Relaxed point defects in KNa3Al4Se6 (C2/m)

Each is one defect in a periodic cell, named by the atoms that it adds and removes. Nearby atoms may have rearranged, and its site needn't be the most stable one. Unless it was free, the lattice is the bulk crystal's, which may come from another functional.

Al in place of one Na atom (Al17K4Na11Se24, charge +1, atomic moments summing to 0.5 μB), relaxed in r2SCAN+rVV10:
56
Lattice="5.7443 -5.9565 -8.4493 5.7443 5.9565 -8.4493 8.0192 -5.9565 8.4568" pbc="T T T"
Na 10.334 -1.833 -12.678
Se 11.392 -3.895 -10.883
Se 7.959 -2.123 -10.754
Se 7.961 2.101 -10.788
Se 11.628 -0.007 -10.748
Al 9.21 -3.964 -9.784
Al 12.635 -2.025 -9.781
Al 16.113 -3.937 -9.697
K 9.159 -0.011 -8.459
Al 9.181 -3.99 -7.2
Al 12.581 -2.032 -7.208
Al 16.053 -3.944 -7.124
Al 5.73 -2.013 -7.144
Al 5.753 2.009 -7.143
Se 10.181 -5.969 -6.189
Se 17.069 -5.965 -6.164
Se 6.971 -3.853 -6.165
Se 13.826 -3.858 -6.164
Se 10.382 -2.135 -6.169
Se 10.381 2.117 -6.194
Se 6.969 3.844 -6.131
Se 6.65 -0.005 -6.004
Al 4.553 0.013 -4.298
Na 11.468 -7.846 -4.233
Na 8.055 -5.959 -4.221
Na 14.898 -5.968 -4.236
Na 4.603 -4.127 -4.229
Na 11.476 -4.079 -4.229
Na 8.092 -1.904 -4.209
Na 14.821 -1.915 -4.245
Na 11.465 -0.003 -4.226
Na 8.118 1.891 -4.215
Se 2.549 -0.011 -2.493
Se 5.652 -2.082 -2.391
Se 12.563 -9.793 -2.29
Se 9.123 -8.076 -2.294
Se 12.762 -5.959 -2.273
Se 9.123 -3.848 -2.316
Se 12.566 -2.13 -2.269
Se 9.364 -0.003 -2.201
Al 13.766 -7.939 -1.268
Al 6.903 -3.952 -1.324
Al 13.787 -3.988 -1.268
Al 3.449 -2.021 -1.337
Al 10.358 -2.034 -1.252
K 10.329 -5.964 0.009
K 0.039 -0.006 -0.02
K 6.86 -0.008 -0.021
Al 6.851 -3.945 1.245
Al 3.416 -1.983 1.248
Al 10.295 -2.019 1.32
Se 7.836 -5.971 2.214
Se 8.084 -2.123 2.311
Se 11.569 -8.016 2.43
Se 11.57 -3.91 2.397
Na 9.092 -4.065 4.213

Al in place of one Se atom (Al17K4Na12Se23, charge +1), relaxed in r2SCAN+rVV10:
56
Lattice="5.7443 -5.9565 -8.4493 5.7443 5.9565 -8.4493 8.0192 -5.9565 8.4568" pbc="T T T"
Na 10.303 -1.964 -12.694
Se 11.351 -3.931 -10.772
Se 14.827 -2.181 -10.764
Se 7.963 -2.021 -10.75
Se 8.051 2.21 -10.772
Se 11.649 -0.059 -10.732
Al 16.082 -3.979 -9.717
Al 9.131 -3.892 -9.73
Al 12.621 -2.096 -9.748
K 19.45 -5.927 -8.373
K 12.7 -5.786 -8.351
K 9.135 0.026 -8.435
Al 9.189 -3.939 -7.158
Al 12.61 -1.986 -7.19
Al 16.078 -3.967 -7.131
Al 5.753 -2.014 -7.117
Al 5.768 1.972 -7.135
Se 10.378 2.174 -6.273
Se 17.012 -6.016 -6.176
Se 10.205 -5.929 -6.17
Se 6.998 -3.845 -6.095
Se 13.882 -3.764 -6.098
Se 10.424 -2.096 -6.14
Se 6.697 -0.032 -6.056
Se 6.929 3.831 -6.061
Na 4.634 -4.387 -4.359
Na 11.588 -4.056 -4.254
Na 4.362 0.107 -4.27
Na 11.45 -7.824 -4.232
Na 8.07 -6.016 -4.227
Na 14.897 -5.924 -4.225
Na 8.212 -1.982 -4.226
Na 14.911 -1.799 -4.241
Na 11.496 0.035 -4.243
Na 8.047 1.824 -4.231
Se 12.525 -9.772 -2.312
Se 12.807 -5.941 -2.262
Se 9.352 -4.004 -2.32
Se 12.636 -2.09 -2.274
Se 9.329 -0.057 -2.263
Se 2.179 0.209 -2.313
Al 5.485 -2.268 -2.102
Al 7.141 -4.082 -1.439
Al 13.772 -7.946 -1.256
Al 13.84 -3.964 -1.26
Al 10.413 -2.046 -1.302
Al 3.164 -1.705 -1.271
K 10.413 -6.123 0.04
Al 6.844 -3.88 1.19
Al 10.291 -2.038 1.238
Al 3.355 -1.907 1.297
Se 7.848 -5.892 2.164
Se 11.518 -3.875 2.248
Se 8.069 -2.073 2.236
Se 11.611 -8.172 2.453
Na 9.087 -3.953 4.167

Al in place of one Se atom (Al17K4Na12Se23, charge +3), relaxed in r2SCAN+rVV10:
56
Lattice="5.7443 -5.9565 -8.4493 5.7443 5.9565 -8.4493 8.0192 -5.9565 8.4568" pbc="T T T"
Na 10.255 -1.874 -12.721
Se 11.361 -3.81 -10.813
Se 7.934 -2.091 -10.845
Se 11.591 0.122 -10.572
Se 8.093 2.119 -10.631
Al 16.083 -3.903 -9.777
Al 9.172 -3.86 -9.742
Al 12.635 -2.05 -9.729
K 12.682 -5.861 -8.51
K 8.949 -0.35 -8.404
Al 9.189 -3.902 -7.154
Al 16.087 -3.918 -7.191
Al 5.729 -1.988 -7.163
Al 12.635 -2.009 -7.175
Al 5.727 2.002 -7.143
Se 10.391 2.09 -6.778
Se 10.233 -5.919 -6.209
Se 17.057 -5.928 -6.184
Se 13.883 -3.827 -6.167
Se 6.998 -3.792 -6.102
Se 10.468 -2.113 -6.098
Se 6.693 0.013 -6.102
Se 6.919 3.88 -6.092
Na 4.441 0.15 -4.363
Na 8.028 -5.929 -4.259
Na 4.616 -4.161 -4.311
Na 11.661 -4.041 -4.264
Na 14.956 -1.904 -4.265
Na 8.179 -1.799 -4.327
Na 11.48 -7.711 -4.235
Na 14.937 -5.903 -4.238
Na 11.592 -0.054 -4.196
Na 7.945 1.872 -4.195
Se 9.297 -3.802 -2.47
Se 12.504 -9.72 -2.426
Se 9.062 -8.028 -2.363
Se 2.351 0.155 -2.395
Se 12.809 -5.92 -2.311
Se 12.68 -2.064 -2.275
Se 9.367 0.034 -2.349
Al 13.759 -7.941 -1.316
Al 10.433 -1.917 -1.319
Al 7.386 -4.216 -1.25
Al 13.766 -3.973 -1.234
Al 2.974 -1.744 -1.236
Al 5.03 -3.247 -0.704
K 13.68 -11.733 0.009
K 10.47 -6.057 0.002
Al 10.337 -1.944 1.236
Al 7.111 -3.936 1.312
Al 3.295 -1.791 1.32
Se 11.5 -3.814 2.245
Se 8.09 -2.013 2.25
Se 7.943 -5.959 2.251
Se 11.583 -8.092 2.387
Na 9.122 -3.973 4.148

Al in place of one Se atom (Al17K4Na12Se23, charge -3), relaxed in r2SCAN+rVV10:
56
Lattice="5.7443 -5.9565 -8.4493 5.7443 5.9565 -8.4493 8.0192 -5.9565 8.4568" pbc="T T T"
Na 10.348 -1.839 -12.622
Se 11.391 -3.835 -10.786
Se 7.886 2.106 -10.763
Se 7.989 -2.084 -10.688
Se 11.673 -0.038 -10.707
Al 9.189 -4.051 -9.765
Al 16.081 -4.011 -9.731
Al 12.611 -2.019 -9.741
K 9.266 0.148 -8.508
K 5.778 5.83 -8.426
K 12.626 -5.891 -8.348
Al 9.195 -4.031 -7.213
Al 16.055 -4.001 -7.169
Al 5.736 -2.011 -7.177
Al 12.651 -2.016 -7.161
Al 5.707 2.042 -7.189
Se 6.74 0.021 -6.295
Se 17.068 -5.975 -6.151
Se 6.968 -3.881 -6.215
Se 10.403 -2.141 -6.197
Se 10.424 2.14 -6.153
Se 10.134 -5.98 -6.087
Se 13.865 -3.858 -6.087
Se 6.943 3.779 -6.017
Na 8.117 -2.001 -4.273
Na 4.498 0.024 -4.287
Na 11.441 -7.855 -4.209
Na 7.992 -5.928 -4.183
Na 11.454 -4.085 -4.211
Na 14.972 -1.882 -4.185
Na 11.444 0.021 -4.249
Na 7.972 1.746 -4.202
Na 14.936 -5.952 -4.135
Na 4.628 -3.945 -4.064
Al 5.871 -1.761 -2.452
Se 12.551 -9.817 -2.286
Se 9.101 -8.143 -2.296
Se 9.234 -3.954 -2.302
Se 12.517 -2.077 -2.327
Se 9.342 -0.021 -2.287
Se 2.275 0.059 -2.301
Se 12.709 -5.983 -2.235
Al 6.834 -3.735 -1.37
Al 3.675 -1.942 -1.388
Al 13.772 -7.965 -1.265
Al 13.74 -3.929 -1.301
Al 10.294 -2.059 -1.3
K 10.214 -5.963 0.017
Al 6.898 -3.983 1.188
Al 3.377 -1.992 1.179
Al 10.267 -1.999 1.287
Se 11.518 -8.093 2.245
Se 11.508 -3.836 2.319
Se 7.873 -6.008 2.369
Se 8.105 -2.141 2.386
Na 9.166 -4.062 4.271

Al in place of one Se atom (Al17K4Na12Se23, charge +2, atomic moments summing to 0.3 μB), relaxed in r2SCAN+rVV10:
56
Lattice="5.7443 -5.9565 -8.4493 5.7443 5.9565 -8.4493 8.0192 -5.9565 8.4568" pbc="T T T"
Na 10.255 -1.905 -12.669
Se 11.359 -3.874 -10.766
Se 7.933 -2.072 -10.831
Se 11.644 -0.003 -10.687
Se 8.069 2.155 -10.675
Al 9.142 -3.887 -9.751
Al 16.104 -3.937 -9.758
Al 12.657 -2.059 -9.756
K 12.698 -5.842 -8.46
K 9.03 -0.262 -8.465
Al 16.099 -3.952 -7.174
Al 9.172 -3.916 -7.165
Al 5.735 -2.001 -7.162
Al 12.661 -2.008 -7.19
Al 5.742 2.008 -7.125
Se 17.062 -5.966 -6.177
Se 10.196 -5.925 -6.206
Se 13.89 -3.836 -6.152
Se 10.466 -2.111 -6.152
Se 6.988 -3.807 -6.096
Se 6.716 -0.006 -6.118
Se 6.892 3.831 -5.951
Na 11.484 -7.758 -4.271
Na 4.62 -4.197 -4.278
Na 11.621 -4.046 -4.269
Na 14.955 -1.91 -4.251
Na 8.208 -1.827 -4.333
Na 4.468 0.107 -4.321
Na 8.057 -5.953 -4.231
Na 14.921 -5.926 -4.242
Na 11.574 -0.09 -4.158
Na 7.949 1.829 -4.16
Se 9.28 -3.831 -2.496
Se 2.295 0.194 -2.451
Se 12.523 -9.746 -2.405
Se 9.102 -8.088 -2.364
Se 12.795 -5.924 -2.279
Se 12.657 -2.086 -2.271
Se 9.366 -0.001 -2.313
Al 13.756 -7.947 -1.304
Al 7.294 -4.218 -1.309
Al 10.411 -1.988 -1.318
Al 13.805 -3.965 -1.232
Al 2.919 -1.685 -1.228
Al 5.115 -2.921 -0.814
K 13.71 -11.8 0.03
K 10.369 -6.035 -0.004
Al 7.16 -4.014 1.228
Al 10.336 -1.986 1.24
Al 3.171 -1.751 1.292
Se 4.674 -3.76 1.514
Se 8.091 -2.062 2.229
Se 7.903 -5.99 2.347
Se 11.504 -3.851 2.253
Se 11.584 -8.109 2.38
Na 9.117 -3.966 4.141

Al in place of one Se atom (Al17K4Na12Se23, charge -2, atomic moments summing to 0.3 μB), relaxed in r2SCAN+rVV10:
56
Lattice="5.7443 -5.9565 -8.4493 5.7443 5.9565 -8.4493 8.0192 -5.9565 8.4568" pbc="T T T"
Na 10.342 -1.872 -12.628
Se 7.934 2.133 -10.776
Se 11.385 -3.846 -10.736
Se 7.971 -2.065 -10.71
Se 11.669 -0.02 -10.719
Al 9.16 -3.99 -9.751
Al 16.077 -3.999 -9.727
Al 12.616 -2.002 -9.729
K 9.254 0.115 -8.497
K 12.603 -5.964 -8.384
K 5.767 5.851 -8.42
Al 9.184 -3.997 -7.193
Al 16.062 -3.986 -7.164
Al 5.732 -2.013 -7.166
Al 12.644 -1.994 -7.153
Al 5.734 2.039 -7.188
Se 6.748 0.017 -6.287
Se 6.964 -3.882 -6.197
Se 10.407 -2.126 -6.176
Se 10.419 2.146 -6.175
Se 10.151 -5.967 -6.125
Se 17.07 -5.971 -6.149
Se 13.855 -3.856 -6.123
Se 6.94 3.786 -5.998
Na 8.125 -1.987 -4.274
Na 4.508 0.054 -4.289
Na 11.443 -7.844 -4.218
Na 8.026 -5.938 -4.189
Na 14.93 -5.941 -4.168
Na 11.478 -4.076 -4.221
Na 14.952 -1.862 -4.191
Na 11.436 0.028 -4.237
Na 7.965 1.745 -4.194
Na 4.596 -4.064 -4.147
Al 5.793 -1.885 -2.488
Se 12.537 -9.803 -2.302
Se 9.089 -8.137 -2.305
Se 9.259 -3.958 -2.292
Se 12.543 -2.078 -2.33
Se 9.32 -0.031 -2.263
Se 2.28 0.091 -2.29
Se 12.743 -5.956 -2.238
Al 13.759 -7.959 -1.264
Al 13.779 -3.915 -1.298
Al 6.903 -3.818 -1.347
Al 10.331 -2.052 -1.298
Al 3.559 -1.916 -1.35
K 10.243 -6 0.028
Al 6.911 -3.995 1.217
Al 3.349 -1.984 1.222
Al 10.288 -1.995 1.281
Se 11.532 -8.104 2.298
Se 11.523 -3.842 2.291
Se 7.874 -5.993 2.379
Se 8.107 -2.13 2.351
Na 9.155 -4.047 4.253

Se in place of one K atom (Al16K3Na12Se25, charge +1), loosely relaxed in r2SCAN+rVV10:
56
Lattice="5.7443 -5.9565 -8.4493 5.7443 5.9565 -8.4493 8.0192 -5.9565 8.4568" pbc="T T T"
Na 10.438 -1.923 -12.632
Se 7.956 2.045 -10.805
Se 11.383 -3.854 -10.69
Se 11.747 -0.053 -10.692
Se 7.859 -2.158 -10.617
Al 16.467 -3.916 -10.313
Al 9.118 -4.051 -9.686
Al 12.69 -2.061 -9.717
K 9.253 -0.034 -8.495
Al 9.115 -3.972 -7.161
Al 12.694 -2.002 -7.203
Al 5.738 1.996 -7.199
Al 16.375 -3.897 -6.614
Al 5.537 -2.208 -6.612
Se 14.027 -3.901 -6.372
Se 6.7 -0.164 -6.382
Se 10.119 -5.973 -6.254
Se 10.477 -2.202 -6.183
Se 10.368 2.072 -6.241
Se 6.975 3.729 -6.083
Se 17.171 -6.015 -5.987
Se 6.997 -3.904 -5.933
Na 11.371 -7.633 -4.519
Na 11.41 -0.262 -4.336
Na 8.072 -6.035 -4.213
Na 14.895 -6.008 -4.212
Na 11.418 -4.133 -4.222
Na 8.097 -1.885 -4.153
Na 8.086 1.853 -4.217
Na 14.748 -1.854 -4.087
Na 4.741 0.115 -4.07
Na 4.657 -4.231 -3.975
Se 12.569 -2.21 -2.351
Se 9.221 -8.08 -2.26
Se 9.154 -3.816 -2.255
Se 5.681 -2.149 -2.264
Se 2.421 -0.02 -2.293
Se 12.698 -6.05 -2.247
Se 9.447 0.062 -2.109
Al 13.543 -8.247 -1.878
Al 13.804 -4 -1.284
Al 3.403 -2.02 -1.323
Al 6.949 -3.964 -1.233
Al 10.461 -2.03 -1.225
Se 12.448 -9.595 -0.015
K 6.866 -0.078 -0.002
K 10.356 -5.989 0.094
Al 3.352 -2.052 1.22
Al 6.894 -3.978 1.316
Al 10.396 -1.989 1.313
Se 7.909 -6.004 2.278
Se 11.594 -3.86 2.328
Se 8.182 -2.124 2.284
Se 11.474 -7.943 2.921
Na 9.422 -4.189 4.101
Se 6.797 -3.83 5.093

Se in place of one K atom (Al16K3Na12Se25, charge -1), relaxed in r2SCAN+rVV10:
56
Lattice="5.7443 -5.9565 -8.4493 5.7443 5.9565 -8.4493 8.0192 -5.9565 8.4568" pbc="T T T"
Na 10.349 -1.895 -12.649
Se 7.982 2.122 -10.798
Se 11.406 -3.86 -10.736
Se 7.969 -2.107 -10.747
Se 11.63 -0.024 -10.695
Al 16.162 -4.054 -9.71
Al 9.175 -3.974 -9.723
Al 12.658 -2.031 -9.718
K 12.696 -5.963 -8.417
K 9.184 -0.017 -8.442
Al 9.146 -3.96 -7.163
Al 5.737 -2.002 -7.198
Al 12.632 -2.002 -7.153
Al 5.753 2.109 -7.152
Al 16.109 -3.962 -7.141
Se 10.187 -5.96 -6.191
Se 6.943 -3.835 -6.169
Se 6.734 0.011 -6.208
Se 10.452 2.119 -6.23
Se 13.879 -3.82 -6.094
Se 10.431 -2.136 -6.109
Se 17.083 -5.917 -6.046
Se 7.035 3.79 -5.983
Na 11.475 -7.841 -4.277
Na 7.998 -5.988 -4.264
Na 11.465 -4.156 -4.265
Na 7.982 -1.853 -4.298
Na 11.468 0.05 -4.263
Na 14.891 -5.99 -4.195
Na 4.662 -4.029 -4.231
Na 14.977 -1.828 -4.232
Na 4.615 0.013 -4.228
Na 8.078 1.841 -4.198
Se 9.047 -3.888 -2.514
Se 12.533 -9.759 -2.415
Se 12.768 -5.925 -2.267
Se 5.66 -2.112 -2.253
Se 2.44 0.01 -2.3
Se 9.321 -0.019 -2.338
Se 9.135 -8.114 -2.239
Se 12.544 -2.082 -2.215
Al 13.749 -7.993 -1.301
Al 6.931 -3.974 -1.304
Al 10.172 -2.072 -1.32
Al 3.406 -1.971 -1.276
Al 13.833 -3.969 -1.249
K 10.306 -5.866 -0.03
Se 12.532 -0.814 -0.018
Al 10.469 -1.977 1.168
Al 6.967 -3.903 1.278
Al 3.39 -1.993 1.284
Se 11.543 -8.032 2.295
Se 7.896 -5.952 2.281
Se 11.563 -3.833 2.31
Se 8.178 -2.101 2.349
Na 9.188 -4.074 4.237

Se in place of one K atom (Al16K3Na12Se25, charge -3), relaxed in r2SCAN+rVV10:
56
Lattice="5.7443 -5.9565 -8.4493 5.7443 5.9565 -8.4493 8.0192 -5.9565 8.4568" pbc="T T T"
Na 10.331 -1.863 -12.639
Se 7.971 -2.152 -10.752
Se 7.982 2.075 -10.792
Se 11.408 -3.905 -10.731
Se 11.515 -0.082 -10.683
Al 9.146 -4.044 -9.764
Al 16.198 -3.959 -9.699
Al 12.615 -2.037 -9.733
K 9.051 -0.003 -8.42
Al 5.497 3.301 -7.556
Al 9.108 -4.049 -7.203
Al 12.591 -2.045 -7.188
Al 16.144 -4.028 -7.116
Al 5.856 -2.091 -7.069
Se 10.267 -6.016 -6.282
Se 13.838 -3.866 -6.23
Se 10.36 -2.177 -6.228
Se 10.382 2.086 -6.2
Se 6.975 -4.023 -6.094
Se 6.824 -0.17 -6.11
Se 16.745 -5.933 -5.755
Se 7.112 3.759 -5.825
Na 4.666 0.033 -4.357
Na 11.125 -4.279 -4.255
Na 14.941 -1.938 -4.276
Na 11.517 -0.026 -4.273
Na 11.4 -7.839 -4.248
Na 4.613 -4.102 -4.23
Na 8.04 -2 -4.2
Na 8.069 1.651 -4.199
Na 8.022 -5.943 -4.137
Na 14.599 -5.943 -4.118
Se 12.447 -2.42 -2.819
Se 12.542 -9.699 -2.452
Se 2.496 -0.024 -2.462
Se 9.016 -3.934 -2.302
Se 9.107 -8.099 -2.246
Se 5.605 -2.16 -2.244
Se 9.54 -0.008 -2.244
Se 12.764 -5.997 -2.057
Al 6.896 -4.043 -1.33
Al 13.767 -3.844 -1.35
Al 3.346 -1.993 -1.302
Al 13.799 -8.06 -1.186
Al 11.185 -1.399 -1.017
K 7.035 -0.09 -0.081
K 10.321 -5.833 0.044
Se 13.163 -0.467 -0.006
Al 6.839 -4.011 1.224
Al 3.343 -2.007 1.285
Al 10.298 -1.898 1.331
Se 11.658 -3.679 2.242
Se 11.575 -8.094 2.31
Se 7.871 -5.992 2.259
Se 8.039 -2.179 2.281
Na 9.208 -4.061 4.174

Se in place of one K atom (Al16K3Na12Se25, charge -2, atomic moments summing to 0.4 μB), relaxed in r2SCAN+rVV10:
56
Lattice="5.7443 -5.9565 -8.4493 5.7443 5.9565 -8.4493 8.0192 -5.9565 8.4568" pbc="T T T"
Na 10.36 -1.825 -12.616
Se 7.978 -2.143 -10.753
Se 8.024 2.066 -10.802
Se 11.408 -3.837 -10.745
Se 11.701 0.022 -10.702
Al 9.158 -4.019 -9.755
Al 12.66 -2.007 -9.722
Al 16.228 -4.049 -9.649
K 9.131 -0.005 -8.444
Al 5.442 2.973 -7.539
Al 9.128 -4.032 -7.198
Al 12.592 -1.993 -7.177
Al 16.151 -4.008 -7.061
Al 5.858 -2.043 -7.09
Se 10.237 -6.025 -6.25
Se 13.845 -3.82 -6.236
Se 10.364 -2.159 -6.209
Se 6.792 -0.076 -6.178
Se 10.419 2.101 -6.19
Se 6.975 -3.989 -6.111
Se 7.044 3.838 -5.961
Se 16.743 -5.818 -5.551
Na 11.248 -4.299 -4.353
Na 8.027 -1.909 -4.276
Na 15.026 -1.913 -4.309
Na 4.666 0.041 -4.316
Na 11.504 -0.019 -4.261
Na 11.45 -7.913 -4.204
Na 8.095 -5.951 -4.184
Na 14.489 -5.932 -4.155
Na 4.697 -4.026 -4.205
Na 8.018 1.74 -4.247
Se 12.545 -2.449 -2.923
Se 12.59 -9.816 -2.37
Se 2.464 -0.029 -2.38
Se 9.433 -0.024 -2.268
Se 9.149 -8.157 -2.222
Se 9.188 -3.785 -2.223
Se 5.668 -2.1 -2.25
Se 12.725 -6.035 -2.073
Al 13.796 -3.909 -1.427
Al 10.717 -1.895 -1.4
Al 6.961 -3.923 -1.264
Al 3.389 -2.004 -1.301
Al 13.81 -8.075 -1.192
K 6.972 -0.001 -0.045
K 10.311 -5.924 0.084
Se 12.426 -0.882 0.069
Al 6.91 -3.924 1.281
Al 3.37 -2.023 1.268
Al 10.518 -1.748 1.438
Se 11.595 -8.054 2.312
Se 7.874 -5.946 2.28
Se 11.583 -3.74 2.276
Se 8.126 -2.081 2.274
Na 9.189 -4.049 4.199

Se in place of one K atom (Al16K3Na12Se25, charge -4, atomic moments summing to 0.3 μB), relaxed in r2SCAN+rVV10:
56
Lattice="5.7443 -5.9565 -8.4493 5.7443 5.9565 -8.4493 8.0192 -5.9565 8.4568" pbc="T T T"
Na 10.346 -1.864 -12.575
Se 7.987 2.061 -10.795
Se 11.41 -3.923 -10.696
Se 7.969 -2.157 -10.73
Se 11.538 -0.083 -10.637
Al 9.135 -4.058 -9.755
Al 16.235 -4.105 -9.689
Al 12.642 -2.058 -9.711
K 9.018 0.003 -8.423
Al 5.328 3.345 -7.626
Al 9.108 -4.063 -7.197
Al 12.616 -2.062 -7.18
Al 16.203 -4.141 -7.126
Al 5.856 -2.092 -7.076
Se 10.258 -6.027 -6.275
Se 13.87 -3.889 -6.254
Se 10.367 -2.186 -6.249
Se 10.359 2.083 -6.224
Se 6.975 -4.02 -6.093
Se 6.815 -0.174 -6.1
Se 7.038 3.758 -5.872
Se 16.781 -5.915 -5.611
Na 4.636 0.065 -4.388
Na 15.041 -1.956 -4.347
Na 11.532 0.005 -4.309
Na 11.358 -7.844 -4.234
Na 11.163 -4.258 -4.244
Na 4.634 -4.061 -4.202
Na 8.053 -1.991 -4.208
Na 8.06 1.669 -4.187
Na 8.013 -5.999 -4.146
Na 14.551 -5.913 -4.128
Se 12.576 -2.329 -2.983
Se 12.548 -9.689 -2.464
Se 2.487 -0.033 -2.46
Se 9.016 -3.967 -2.352
Se 9.573 -0.107 -2.305
Se 9.134 -8.162 -2.195
Se 5.609 -2.147 -2.231
Se 12.754 -5.966 -2.057
Al 13.704 -3.749 -1.381
Al 6.919 -4.022 -1.319
Al 3.323 -2.011 -1.299
Al 13.785 -8.042 -1.192
Al 11.217 -1.619 -1.022
K 7.125 -0.135 -0.076
Se 13.05 -0.379 -0.014
K 10.378 -5.692 0.069
Al 6.849 -3.968 1.244
Al 3.292 -2.004 1.283
Al 10.279 -1.8 1.342
Se 7.881 -5.979 2.23
Se 11.574 -8.108 2.255
Se 11.604 -3.621 2.345
Se 7.994 -2.166 2.376
Na 9.207 -4.057 4.182

Se in place of one Na atom (Al16K4Na11Se25, charge +1), loosely relaxed in r2SCAN+rVV10:
56
Lattice="5.7443 -5.9565 -8.4493 5.7443 5.9565 -8.4493 8.0192 -5.9565 8.4568" pbc="T T T"
Na 10.336 -1.863 -12.674
Se 11.473 -3.877 -10.861
Se 7.97 -2.099 -10.729
Se 11.588 -0.061 -10.642
Se 7.748 2.149 -10.573
Al 9.283 -3.946 -9.798
Al 12.687 -2.08 -9.752
Al 16.09 -3.908 -9.74
K 12.583 -5.929 -8.411
K 9.138 0.01 -8.418
Al 9.368 -3.933 -7.266
Al 16.067 -4.04 -7.165
Al 5.877 -1.999 -7.198
Al 12.675 -1.978 -7.177
Al 5.657 2.006 -7.104
Se 7.174 -3.811 -6.361
Se 17.107 -6.021 -6.236
Se 10.493 -2.09 -6.154
Se 10.402 2.12 -6.159
Se 6.956 3.849 -6.154
Se 10.204 -5.948 -6.14
Se 13.902 -3.82 -6.121
Se 6.729 0.016 -6.139
Na 7.901 -5.859 -4.316
Na 8.094 -1.882 -4.314
Na 8.081 1.906 -4.258
Na 11.477 -7.817 -4.232
Se 4.604 -4.072 -4.219
Na 11.477 -4.076 -4.225
Na 11.469 0.011 -4.226
Na 4.592 0.058 -4.228
Na 15.04 -5.872 -4.135
Na 14.846 -1.879 -4.138
Se 5.42 -2.436 -2.571
Se 12.547 -9.795 -2.31
Se 9.139 -8.03 -2.329
Se 12.739 -5.949 -2.31
Se 9.047 -3.817 -2.339
Se 12.452 -2.09 -2.284
Se 2.458 0.024 -2.312
Se 9.276 0.039 -2.226
Al 13.739 -7.924 -1.31
Al 6.896 -4.04 -1.273
Al 3.286 -2.002 -1.254
Al 10.267 -1.98 -1.27
Al 13.585 -3.937 -1.182
K 10.361 -5.927 -0.033
K 0.034 -0.002 -0.036
Al 6.869 -3.907 1.3
Al 10.264 -2.073 1.303
Al 3.45 -1.964 1.31
Se 7.928 -5.922 2.234
Se 8.075 -2.075 2.338
Se 11.479 -3.877 2.399
Se 11.778 -8.391 2.593
Na 9.137 -4.043 4.26

Se in place of one Na atom (Al16K4Na11Se25, charge +3), loosely relaxed in r2SCAN+rVV10:
56
Lattice="5.7443 -5.9565 -8.4493 5.7443 5.9565 -8.4493 8.0192 -5.9565 8.4568" pbc="T T T"
Na 10.327 -1.94 -12.673
Se 7.973 -2.129 -10.804
Se 7.988 2.116 -10.848
Se 11.419 -3.881 -10.673
Se 11.612 0.004 -10.683
Al 16.152 -3.947 -9.762
Al 12.635 -1.989 -9.797
Al 9.181 -3.926 -9.725
K 9.094 -0.005 -8.468
K 12.579 -5.978 -8.412
Al 5.743 -2.049 -7.18
Al 5.766 2.023 -7.172
Al 9.144 -3.997 -7.145
Al 16.055 -3.992 -7.111
Al 12.537 -2.033 -7.139
Se 10.158 -5.977 -6.163
Se 17.081 -5.986 -6.22
Se 13.818 -3.86 -6.235
Se 10.355 -2.121 -6.159
Se 10.343 2.098 -6.167
Se 6.953 -3.845 -6.103
Se 6.943 3.82 -6.066
Se 6.594 -0.026 -6.002
Na 14.907 -1.884 -4.299
Na 11.472 -7.835 -4.227
Na 8.024 -5.959 -4.213
Na 14.918 -5.972 -4.247
Na 11.48 -4.09 -4.231
Na 4.604 -4.047 -4.241
Na 8.053 -1.896 -4.171
Se 4.588 0.002 -4.237
Na 11.477 -0.005 -4.233
Na 8.053 1.859 -4.162
Se 2.589 0.008 -2.454
Se 12.589 -9.808 -2.297
Se 12.79 -5.952 -2.29
Se 9.131 -3.86 -2.257
Se 5.676 -2.057 -2.256
Se 12.608 -2.113 -2.284
Se 9.127 -8.079 -2.226
Se 9.369 -0.025 -2.115
Al 13.8 -7.935 -1.306
Al 6.901 -3.954 -1.342
Al 13.835 -3.987 -1.304
Al 10.42 -2.052 -1.304
Al 3.426 -2.044 -1.294
K 10.364 -5.972 -0.044
K 0.09 -0.008 0.007
Al 6.787 -3.935 1.295
Al 3.372 -1.987 1.296
Al 10.298 -2.022 1.344
Se 7.84 -5.961 2.113
Se 11.525 -8.06 2.227
Se 11.528 -3.928 2.236
Se 8.073 -2.125 2.258
Na 9.15 -4.087 4.173

Se in place of one Na atom (Al16K4Na11Se25, charge -1), loosely relaxed in r2SCAN+rVV10:
56
Lattice="5.7443 -5.9565 -8.4493 5.7443 5.9565 -8.4493 8.0192 -5.9565 8.4568" pbc="T T T"
Na 10.323 -1.96 -12.608
Se 7.981 2.132 -10.762
Se 11.425 -3.843 -10.721
Se 7.951 -2.127 -10.668
Se 11.7 -0.006 -10.729
Al 16.004 -3.996 -9.768
Al 9.221 -3.978 -9.685
Al 12.641 -2.03 -9.687
K 9.368 0.028 -8.511
K 5.72 -5.86 -8.372
Al 15.688 -4.356 -7.204
Al 9.229 -3.931 -7.122
Al 12.619 -2.021 -7.105
Al 5.823 2.059 -7.128
Al 5.933 -1.754 -6.977
Se 7.139 0.222 -6.269
Se 10.225 -5.952 -6.129
Se 17.036 -5.978 -6.08
Se 7.02 -3.772 -6.1
Se 10.419 -2.08 -6.079
Se 6.971 3.957 -6.096
Se 13.681 -3.944 -5.991
Se 4.106 -1.467 -5.378
Na 15.096 -1.872 -4.282
Na 11.533 -7.815 -4.166
Na 8.067 -5.915 -4.218
Na 4.656 -4.05 -4.192
Na 7.867 -1.737 -4.192
Na 11.527 0.03 -4.195
Na 7.971 1.957 -4.177
Na 14.923 -6.023 -4.081
Na 11.416 -4.059 -4.125
Se 9.058 -3.728 -2.38
Se 9.326 -0.009 -2.388
Se 9.104 -8.046 -2.276
Se 12.563 -2.069 -2.277
Se 12.532 -9.746 -2.187
Se 12.758 -5.92 -2.176
Se 5.674 -2.117 -2.191
Se 2.415 0.007 -2.157
Al 10.335 -1.945 -1.296
Al 6.902 -3.951 -1.24
Al 13.804 -3.903 -1.233
Al 3.443 -1.979 -1.242
Al 13.757 -7.897 -1.091
K 10.171 -5.628 -0.072
K 6.874 -0.029 -0.009
Se 11.109 -8.343 1.082
Al 6.92 -3.975 1.338
Al 3.444 -1.982 1.326
Al 10.37 -2.027 1.297
Se 7.916 -5.988 2.343
Se 11.601 -3.833 2.3
Se 4.724 -3.803 2.36
Se 8.167 -2.151 2.354
Na 9.322 -4.14 4.274
